Relaxed surfaces of Ca2NiS (Cmcm)

Miller indices refer to the conventional cell with roughly a = 4.0 Å, b = 23.2 Å, c = 4.0 Å. A slab's termination, or an adsorbate's site, needn't be the most stable one. Unless it was free, the lattice is the bulk crystal's, which may come from another functional.

A (010) slab (4 Ca, 2 Ni and 2 S atoms), relaxed in r2SCAN with the first 4 atoms held:
8
Lattice="3.9914 0 0 0 4.0625 0 0 0 23.6659" pbc="T T F"
Ni 0.998 2.031 9.505
Ca 2.994 0 10.506
Ca 0.998 2.031 13.243
S 2.994 0 13.32
Ca 0.998 0 7.498
Ni 2.994 2.031 8.551
Ca 2.994 0 16.076
S 0.998 2.031 16.127
